Relaxed structures: amorphous Sb33Ge31Te36

A learned potential made each cell by melting and quenching, and DFT then relaxed it at 0 K.

A cell of the glass, with its volume free (Ge30Sb32Te35), relaxed in r2SCAN+rVV10:
97
Lattice="14.482 0 0 0 14.482 0 0 0 14.482" pbc="T T T"
Te 13.707 1.623 0.095
Te 1.746 4.946 0.19
Sb 12.994 12.076 0.23
Sb 7.968 10.877 0.276
Te 5.658 4.294 0.406
Ge 2.191 9.235 0.497
Ge 7.161 0.643 0.734
Te 9.099 13.377 1.083
Sb 11.188 3.734 1.16
Sb 4.745 14.03 1.165
Te 14.268 8.544 1.425
Sb 1.874 1.631 1.461
Ge 9.275 5.502 1.829
Sb 5.946 7.707 2.12
Ge 0.614 6.228 2.283
Sb 10.457 7.847 2.296
Ge 3.88 9.499 2.323
Te 11.718 11.5 2.735
Te 1.172 13.659 2.696
Ge 13.126 4.807 2.825
Ge 7.882 1.897 2.892
Sb 8.109 9.541 2.888
Sb 5.434 11.752 2.87
Te 10.538 1.469 3.223
Te 4.054 2.547 3.543
Sb 2.999 6.387 3.528
Te 0.031 2.718 3.7
Ge 8.323 4.228 3.694
Ge 13.932 10.325 3.976
Sb 2.559 8.98 4.648
Sb 3.229 12.617 4.574
Te 7.951 12.675 4.573
Ge 2.176 4.065 4.839
Sb 6.301 5.501 4.752
Ge 6.923 0.593 4.862
Ge 10.689 7.318 4.881
Ge 12.068 5.266 4.999
Ge 4.431 0.489 5.12
Sb 12.83 13.955 5.115
Sb 10.179 3.359 5.503
Ge 5.155 9.135 5.609
Ge 8.333 7.135 5.795
Te 12.132 9.336 5.894
Te 0.063 11.988 6.231
Te 14.156 5.451 6.589
Te 10.627 13.131 6.762
Te 4.828 11.485 7.015
Te 13.45 1.494 7.074
Sb 7.88 1.603 7.131
Ge 7.48 12.098 7.202
Te 2.787 3.573 7.348
Sb 6.408 4.144 7.329
Te 8.264 9.375 7.292
Ge 3.557 1.082 7.383
Te 4.71 7.12 7.351
Ge 13.677 7.84 7.54
Te 8.951 5.423 7.749
Te 1.359 9.178 8.086
Sb 1.486 13.996 8.295
Ge 12.293 14.049 8.672
Te 5.723 1.006 9.005
Ge 6.568 7.684 9.243
Te 12.016 7.452 9.521
Sb 11.868 4.598 9.603
Ge 2.592 7.198 9.565
Sb 3.072 11.899 9.645
Sb 9.574 10.851 9.695
Te 10.312 1.15 9.782
Ge 7.853 0.197 10.641
Te 14.382 3.702 10.652
Sb 12.243 11.51 10.674
Te 6.738 5.042 10.777
Te 4.503 8.799 10.802
Sb 0.207 0.301 10.879
Te 8.976 8.553 11.22
Te 7.641 12.133 11.293
Te 3.354 3.137 11.472
Te 0.807 11.848 11.514
Sb 4.548 13.641 11.478
Te 0.699 7.507 11.621
Ge 10.152 5.254 11.749
Sb 11.66 1.185 12.323
Ge 4.848 6.583 12.392
Ge 5.747 3.266 12.477
Sb 2.46 0.758 12.693
Ge 7.39 1.43 12.819
Sb 12.698 9.721 12.927
Sb 10.862 12.944 12.918
Sb 9.503 3.015 13.171
Ge 14.107 3.953 13.282
Ge 2.548 7.3 13.371
Te 12.185 5.743 13.591
Sb 10.065 9.069 13.773
Sb 4.704 11.861 13.755
Te 6.615 8.006 13.876
Ge 7.984 5.448 14.145
Sb 1.831 11.844 14.28

A cell of the glass, with its volume free (Ge32Sb34Te37), relaxed in r2SCAN+rVV10:
103
Lattice="14.9026 0 0 0 14.9026 0 0 0 14.9026" pbc="T T T"
Te 11.31 10.353 0.06
Sb 6.878 5.245 0.277
Te 3.752 7.078 0.314
Ge 9.969 0.297 0.409
Te 4.937 11.201 0.631
Te 11.903 6.404 0.739
Sb 7.508 1.347 0.766
Te 3.372 2.269 1.058
Sb 14.475 7.958 1.182
Te 13.338 2.332 1.453
Sb 7.789 7.908 1.564
Te 0.842 5.445 1.668
Sb 0.649 13.507 1.743
Sb 8.81 3.697 1.805
Ge 11.498 13.262 1.872
Sb 4.903 8.854 2.192
Te 1.811 9.884 2.403
Te 6.85 14.279 2.642
Ge 4.695 1.031 3.223
Sb 13.152 4.594 3.159
Te 9.333 9.954 3.212
Te 13.685 12.011 3.194
Sb 0.733 0.994 3.341
Te 6.396 4.232 3.605
Te 2.91 13.933 3.781
Ge 11.707 14.882 3.832
Ge 7.53 6.59 3.885
Te 13.331 7.868 3.936
Te 10.997 2.554 4.128
Te 5.68 11.513 4.663
Ge 7.977 1.146 4.789
Te 9.953 6.126 4.77
Te 3.375 6.123 4.993
Ge 2.021 9.732 4.955
Ge 10.854 8.593 5.065
Ge 13.788 0.187 5.184
Te 0.273 3.881 5.271
Te 9.838 13.938 5.578
Ge 6.566 7.996 5.682
Ge 4.114 8.544 5.742
Sb 7.975 10.329 5.736
Ge 0.195 8.285 5.843
Sb 4.419 3.031 5.978
Te 5.697 0.483 6.3
Ge 1.153 6.061 6.39
Sb 1.978 12.011 6.417
Te 12.642 11.317 6.726
Ge 14.482 13.217 6.688
Sb 12.85 2.225 6.757
Te 8.68 3.275 6.879
Sb 5.008 11.977 7.473
Ge 11.123 0.274 7.618
Ge 6.283 4.127 7.6
Ge 6.574 6.631 7.765
Ge 14.195 9.474 7.793
Sb 2.376 2.73 8.22
Sb 4.016 9.205 8.334
Te 7.759 12.285 8.45
Sb 10.192 9.201 8.545
Ge 9.163 1.359 8.593
Ge 14.758 1.672 8.687
Te 12.731 5.724 8.703
Sb 2.197 5.522 8.818
Sb 1.474 10.62 8.888
Te 8.998 6.631 9.012
Ge 12.61 8.244 9.247
Sb 6.883 0.11 9.283
Sb 14.779 13.958 9.281
Te 3.534 14.299 9.524
Sb 11.95 13.631 9.659
Ge 6.637 8.039 9.798
Te 6.025 3.026 9.99
Ge 14.827 5.278 10.238
Te 10.407 2.651 10.509
Ge 3.505 2.001 10.586
Sb 14.185 2.804 11.049
Te 9.601 10.385 11.041
Sb 5.506 10.904 11.205
Sb 13.98 11.159 11.547
Sb 5.881 6.125 11.567
Ge 13.08 8.668 11.637
Ge 11.817 0.592 11.724
Te 3.317 9.205 11.844
Ge 4.086 13.127 11.791
Ge 7.728 0.38 11.887
Sb 0.062 6.945 12.386
Ge 8.567 2.8 12.455
Te 3.02 4.512 12.602
Sb 8.387 5.514 12.771
Sb 10.703 8.523 12.894
Te 9.775 13.933 12.899
Sb 1.355 2.26 13.057
Sb 12.854 5.178 13.274
Ge 5.215 8.049 13.278
Te 1.974 13.297 13.346
Te 5.661 14.564 13.36
Sb 6.834 10.202 13.744
Sb 1.001 10.661 13.735
Sb 5.202 3.045 14.017
Ge 13.385 11.671 14.068
Te 10.541 2.764 14.296
Ge 14.719 3.813 14.659
Te 13.152 14.214 14.746

A cell of the glass, with its volume free (Ge30Sb32Te35), relaxed in r2SCAN+rVV10:
97
Lattice="14.3976 0 0 0 14.3976 0 0 0 14.3976" pbc="T T T"
Ge 1.883 7.047 0.262
Sb 9.245 14.192 0.269
Te 7.032 12.472 0.612
Ge 14.259 8.676 0.693
Sb 11.29 12.258 0.864
Te 3.938 8.794 0.954
Te 0.83 11.064 1.096
Sb 3.323 4.775 1.322
Te 1.344 2.707 1.493
Sb 11.51 3.492 2.029
Sb 5.249 2.047 2.074
Te 10.697 7.582 2.352
Ge 8.142 4.626 2.528
Sb 6.059 6.335 2.453
Sb 13.88 5.054 2.623
Sb 4.592 13.698 2.63
Ge 9.318 0.605 2.825
Sb 7.46 8.887 2.829
Ge 13.352 7.822 2.873
Sb 13.334 13.729 3.054
Ge 7.61 2.337 3.235
Sb 9.932 11.045 3.151
Te 2.19 7.259 3.828
Sb 1.782 10.751 3.904
Sb 10.24 5.251 4.018
Sb 11.511 1.449 4.082
Ge 8.473 13.097 4.163
Te 2.614 0.698 4.325
Ge 12.172 11.741 4.438
Ge 13.748 9.772 4.472
Te 5.462 9.872 4.524
Ge 0.893 13.179 4.828
Ge 6.168 13.825 4.771
Ge 4.744 7.252 4.946
Ge 9.131 8.824 5.191
Te 4.912 3.722 5.306
Te 13.476 3.82 5.56
Sb 7.042 1.842 5.769
Ge 1.678 4.14 5.838
Ge 1.364 6.616 6.274
Te 7.394 6.937 6.367
Te 11.222 7.573 6.544
Ge 11.729 12.615 6.734
Te 9.089 13.007 6.817
Te 5.212 12.642 6.883
Sb 14.092 8.807 6.955
Te 12.813 0.57 7.103
Te 9.72 3.605 7.144
Te 2.195 10.435 7.059
Ge 8.636 10.303 7.201
Sb 3.449 0.474 7.287
Sb 0.978 13.108 7.59
Te 3.682 7.161 7.678
Ge 4.336 4.554 7.786
Ge 6.359 9.157 7.756
Sb 12.22 4.9 7.975
Te 2.042 3.464 8.456
Ge 8.479 5.559 8.634
Sb 12.795 11.19 8.751
Ge 6.857 1.421 9.248
Sb 10.516 1.404 9.154
Sb 10.46 9.49 9.205
Te 6.205 4.09 9.601
Te 4.228 10.414 9.84
Te 14.267 6.387 9.95
Te 7.211 8.023 10.073
Ge 1.694 8.568 10.131
Te 4.351 0.354 10.222
Sb 12.42 3.23 10.485
Te 0.279 0.619 10.573
Te 7.657 12.486 10.601
Te 11.772 13.241 10.629
Ge 2.635 12.409 10.711
Ge 12.132 7.66 10.806
Te 10.496 5.452 10.92
Ge 9.968 11.379 11.117
Te 8.512 2.009 11.268
Te 0.117 10.322 11.519
Sb 2.443 2.023 11.82
Sb 6.255 10.044 11.816
Te 2.692 6.761 12.075
Ge 5.989 13.674 12.72
Ge 4.791 8.091 13.024
Ge 12.684 8.863 13.038
Sb 14.182 13.742 13.128
Sb 4.66 4.082 13.173
Te 3.675 12.153 13.161
Ge 10.703 10.491 13.321
Ge 0.224 3.116 13.479
Te 8.752 8.769 13.656
Sb 6.518 1.957 13.915
Te 12.521 1.496 13.971
Te 13.651 5.53 14.039
Sb 6.556 6.127 14
Sb 10.664 6.614 13.981
Sb 2.416 0.267 14.184
Sb 8.767 4.168 14.359

A cell of the glass, with its volume free (Ge32Sb34Te37), relaxed in r2SCAN+rVV10:
103
Lattice="14.8125 0 0 0 14.8125 0 0 0 14.8125" pbc="T T T"
Ge 3.175 11.768 0.329
Sb 14.388 12.434 0.533
Sb 8.508 4.936 0.739
Te 4.229 4.395 0.951
Sb 10.488 9.919 1.089
Te 6.433 9.093 1.164
Te 1.109 6.416 1.35
Sb 0.633 2.376 1.364
Ge 2.695 0.625 1.503
Te 12.619 4.238 1.588
Ge 4.018 9.874 1.747
Sb 12.409 14.445 1.833
Sb 6.534 13.028 1.944
Te 7.714 0.715 1.986
Sb 13.441 10.228 2.133
Sb 13.209 6.907 2.163
Sb 1.804 13.036 2.271
Ge 6.43 4.388 2.375
Te 9.73 7.88 2.807
Ge 2.443 8.194 2.804
Te 10.624 1.855 3.161
Sb 8.867 11.909 3.19
Ge 6.241 2.214 3.598
Te 14.625 0.937 3.661
Ge 7.503 9.497 3.692
Ge 0.452 9.128 3.945
Sb 3.706 1.154 3.978
Ge 12.861 3.229 4.021
Ge 4.881 13.502 3.957
Sb 12.064 11.768 4.145
Te 6.414 6.206 4.246
Te 4.555 10.834 4.21
Sb 3.575 6.255 4.406
Te 0.687 4.644 4.575
Sb 13.788 7.015 5.072
Te 11.171 5.111 5.156
Ge 9.491 1.004 5.385
Ge 8.534 13.482 5.373
Te 11.7 9.35 5.743
Sb 1.245 11.011 5.695
Te 7.673 2.853 5.759
Sb 13.89 12.82 6.091
Te 6.115 13.977 6.21
Te 3.657 8.183 6.451
Te 8.107 9.058 6.676
Te 11.685 1.24 6.976
Ge 1.258 4.127 7.091
Te 3.876 4.171 7.249
Ge 12.142 4.013 7.353
Te 9.794 12.758 7.538
Te 0.604 1.629 7.584
Sb 0.253 9.019 7.622
Sb 5.974 10.536 7.688
Sb 3.36 1.011 7.885
Te 2.811 12.969 7.947
Sb 12.794 10.705 8.034
Te 9.685 4.352 8.359
Ge 4.144 6.617 8.497
Sb 14.748 5.619 8.909
Te 11.6 7.848 8.938
Te 6.667 5.76 8.964
Ge 9.38 9.161 9.001
Sb 7.475 12.589 9.115
Te 0.522 13.005 9.52
Ge 11.106 1.316 9.607
Sb 8.422 1.617 9.753
Ge 2.153 6.69 9.968
Te 5.349 9.118 10.101
Te 1.601 9.285 10.107
Ge 7.68 7.901 10.211
Sb 0.168 3.219 10.61
Sb 9.439 11.286 10.718
Te 12.055 13.927 10.697
Sb 4.039 1.174 10.761
Ge 12.27 3.094 10.955
Sb 10.57 5.209 10.968
Te 4.227 12.578 11.23
Ge 6.526 4.918 11.548
Ge 8.548 3.523 11.646
Ge 4.4 3.702 11.746
Sb 13.946 7.805 11.89
Ge 1.787 13.291 11.862
Te 8.107 14.572 11.958
Ge 2.814 5.672 12.132
Te 12.407 10.224 12.389
Ge 1.879 0.932 12.48
Ge 8.407 7.999 12.611
Ge 10.601 14.761 12.749
Te 7.741 10.539 12.931
Te 0.492 4.778 13.015
Te 3.418 7.969 13.387
Sb 11.616 2.342 13.469
Ge 1.322 11.398 13.505
Ge 10.674 8.585 13.556
Te 12.185 6.453 13.764
Ge 5.15 2.713 13.925
Sb 6.641 6.461 13.919
Sb 5.165 13.091 13.879
Ge 3.817 0.617 14.133
Sb 7.911 2.523 14.063
Sb 0.783 8.785 14.072
Sb 13.896 0.761 14.305
Te 10.409 13.236 14.808

A cell of the glass, with its volume free (Ge30Sb32Te35), relaxed in r2SCAN+rVV10:
97
Lattice="14.4728 0 0 0 14.4728 0 0 0 14.4728" pbc="T T T"
Ge 9.573 8.385 0.029
Sb 1.364 9.049 0.037
Sb 1.382 1.75 0.101
Te 6.023 10.615 0.429
Te 11.928 0.739 0.497
Sb 8.233 1.66 0.452
Sb 4.101 1.009 0.852
Ge 2.297 4.602 0.986
Te 14.169 12.049 1.135
Te 9.684 4.545 1.201
Ge 3.711 9.784 1.439
Te 9.87 12.098 1.426
Sb 7.383 8.408 1.711
Sb 12.725 4.782 1.908
Ge 4.165 6.041 1.89
Ge 0.614 8.003 2.513
Te 2.951 12.026 2.663
Te 0.803 1.209 2.823
Te 5.962 4.346 2.823
Te 12.532 8.53 2.795
Sb 5.56 13.18 2.772
Sb 12.546 2.025 2.985
Te 0.887 5.361 3.117
Sb 3.732 2.614 3.219
Te 8.854 0.172 3.429
Sb 9.273 6.311 3.445
Sb 4.404 8.216 3.519
Ge 7.973 9.775 3.936
Sb 10.431 10.865 4.035
Sb 11.937 5.901 4.503
Ge 4.845 0.626 4.664
Sb 1.836 8.991 4.684
Ge 6.609 11.669 4.71
Sb 8.349 4.039 5.113
Sb 7.293 1.255 5.605
Sb 8.936 12.827 5.648
Te 13.928 0.126 5.736
Te 10.979 3.461 5.862
Te 8.065 8.176 6.035
Sb 5.572 6.439 6.079
Te 0.653 7.021 6.224
Sb 2.331 12.067 6.202
Te 3.324 4.17 6.288
Ge 3.356 0.045 6.704
Ge 10.834 9.38 6.709
Te 13.282 10.761 6.65
Sb 5.02 10.973 6.721
Sb 0.054 2.689 7.14
Sb 11.514 0.059 7.294
Sb 7.525 5.05 7.714
Sb 5.711 2.82 7.923
Te 11.711 7.109 7.903
Te 5.522 13.551 7.925
Te 4.128 7.816 8.147
Ge 14.065 8.583 8.285
Ge 1.706 1.07 8.526
Ge 3.045 5.445 8.54
Ge 12.922 12.599 8.498
Te 9.606 10.578 8.819
Sb 1.997 11.232 9
Te 12.396 2.246 9.08
Te 0.666 4.975 9.522
Ge 0.557 13.445 9.451
Te 9.051 14.235 9.516
Ge 7.404 1.795 9.838
Ge 4.12 12.538 10.009
Te 4.657 4.282 10.321
Te 7.34 7.188 10.295
Ge 11.723 11.373 10.25
Sb 10.221 8.065 10.497
Te 9.054 3.659 10.738
Te 6.357 11.459 10.778
Sb 1.86 2.566 10.861
Te 13.111 9.396 11.199
Ge 13.742 1.777 11.357
Ge 3.427 14.454 11.417
Te 3.148 8.95 11.563
Ge 13.968 13.825 11.727
Sb 5.953 0.88 11.954
Ge 9.753 14.297 12.046
Ge 3.461 6.394 12.131
Ge 5.967 9.172 12.123
Te 11.457 5.915 12.16
Ge 11.723 12.803 12.225
Ge 7.243 5.255 12.262
Te 9.022 9.975 12.521
Ge 9.879 2.179 12.774
Te 3.084 12.487 13.189
Sb 12.349 3.048 13.345
Sb 7.608 13.594 13.515
Ge 9.255 6.12 13.56
Te 1.184 6.2 13.575
Ge 0.822 13.641 13.811
Sb 5.774 2.954 13.956
Te 5.294 6.786 14.09
Sb 12.283 8.765 14.253
Ge 11.91 11.434 14.338

A cell of the glass, with its volume free (Ge32Sb34Te37), relaxed in r2SCAN+rVV10:
103
Lattice="14.744 0 0 0 14.744 0 0 0 14.744" pbc="T T T"
Ge 5.638 0.306 0.142
Ge 4.209 8.747 0.081
Te 13.913 13.557 0.101
Ge 8.157 10.074 0.291
Sb 1.736 1.369 0.386
Ge 10.178 11.636 0.379
Sb 4.261 2.766 0.649
Sb 1.615 9.456 0.6
Ge 5.656 10.697 0.561
Ge 6.888 6.092 0.918
Te 11.418 1.639 1.046
Te 14.181 7.342 0.979
Ge 1.162 12.195 1.347
Te 8.799 7.838 1.584
Ge 4.796 7.011 1.783
Te 7.623 3.787 1.896
Sb 12.498 9.611 1.862
Sb 7.541 0.261 2.045
Sb 3.018 5.009 2.224
Sb 3.136 13.788 2.508
Ge 12.703 14.418 2.463
Ge 4.905 11.773 2.666
Sb 11.386 3.898 2.79
Sb 14.336 4.377 2.766
Te 10.91 12.226 2.793
Te 0.313 1.638 3.2
Ge 1.714 9.427 3.304
Sb 7.351 12.454 3.388
Sb 14.428 11.137 3.465
Te 5.484 1.155 3.793
Ge 5.424 8.082 3.907
Ge 3.948 10.048 4.12
Sb 7.79 9.288 4.207
Te 11.467 7.041 4.332
Sb 0.906 7.321 4.726
Te 9.465 0.609 4.898
Te 4.114 4.287 4.855
Sb 2.235 13.133 5.196
Sb 11.637 2.437 5.315
Ge 7.365 2.241 5.421
Te 8.178 5.191 5.501
Ge 9.29 7.627 5.674
Ge 4.681 6.645 5.764
Sb 13.349 8.768 5.812
Sb 0.812 0.822 5.943
Ge 6.844 12.845 6.039
Te 13.191 13.971 5.979
Te 14.325 4.343 6.48
Ge 3.914 10.659 6.559
Sb 4.539 14.216 6.584
Sb 2.719 8.098 6.844
Te 6.6 10.288 6.845
Te 10.434 11.68 6.828
Ge 10.223 4.132 6.871
Ge 6.349 5.776 7.41
Ge 13.397 6.607 7.466
Te 0.402 10.754 7.617
Ge 8.719 13.686 7.637
Sb 2.17 3.862 7.785
Sb 6.843 1.359 7.964
Ge 9.674 7.84 8.107
Ge 11.206 5.93 8.273
Ge 14.036 13.032 8.3
Te 10.997 0.833 8.503
Ge 9.132 2.652 8.522
Te 5.338 3.756 8.808
Sb 2.585 6.383 9.13
Sb 10.756 10.091 9.097
Te 1.237 14.681 9.065
Te 7.388 7.28 9.242
Sb 3.858 13.592 9.33
Sb 13.429 2.548 9.545
Sb 3.062 10.823 9.525
Sb 14.554 6.746 9.854
Sb 13.595 9.469 10.132
Te 7.635 12.967 10.059
Ge 11.838 4.682 10.33
Te 1.258 3.612 10.544
Te 12.54 12.914 10.497
Te 9.352 3.854 10.812
Ge 10.738 0.216 11.095
Te 5.34 10.181 11.12
Sb 9.544 11.538 11.567
Te 1.446 11.778 11.802
Te 12.849 1.79 12.234
Sb 1.296 8.911 12.199
Sb 4.09 7.894 12.283
Te 11.963 8.31 12.318
Te 2.703 0.906 12.486
Te 8.329 9.115 12.612
Te 6.658 1.383 12.667
Ge 4.613 3.229 12.661
Ge 12.756 4.612 12.785
Ge 14.2 6.887 13.009
Te 6.901 5.414 13.138
Te 5.392 12.667 13.505
Ge 2.721 13.156 13.744
Te 9.1 13.579 13.84
Te 2.157 5.34 13.932
Sb 12.578 10.905 13.996
Sb 8.838 3.347 14.05
Te 10.883 5.436 14.407
Sb 0.018 3.653 14.687
